Relaxed crystal structures

LiSr2NH2 (Pnma), relaxed in r2SCAN:
{"group": "Pnma", "cell": {"a": 7.23, "b": 3.797, "c": 14.646}, "sites": [["Li", "4c", 0.1199, 0.25, 0.2264], ["Sr", "4c", 0.1181, 0.25, 0.916], ["Sr", "4c", 0.1403, 0.25, 0.6043], ["N", "4c", 0.1278, 0.25, 0.0951], ["H", "4c", 0.1149, 0.25, 0.4308], ["H", "4c", 0.3575, 0.25, 0.7722]]}

Na3Sr3GaAs4 (P63mc), relaxed in r2SCAN:
{"group": "P6_3mc", "cell": {"a": 9.602, "c": 7.558}, "sites": [["Na", "6c", 0.136, 0.864, 0], ["Sr", "6c", 0.4781, 0.5219, 0.3305], ["Ga", "2b", "1/3", "2/3", 0.7045], ["As", "2b", "1/3", "2/3", 0.0471], ["As", "6c", 0.189, 0.811, 0.6099]]}
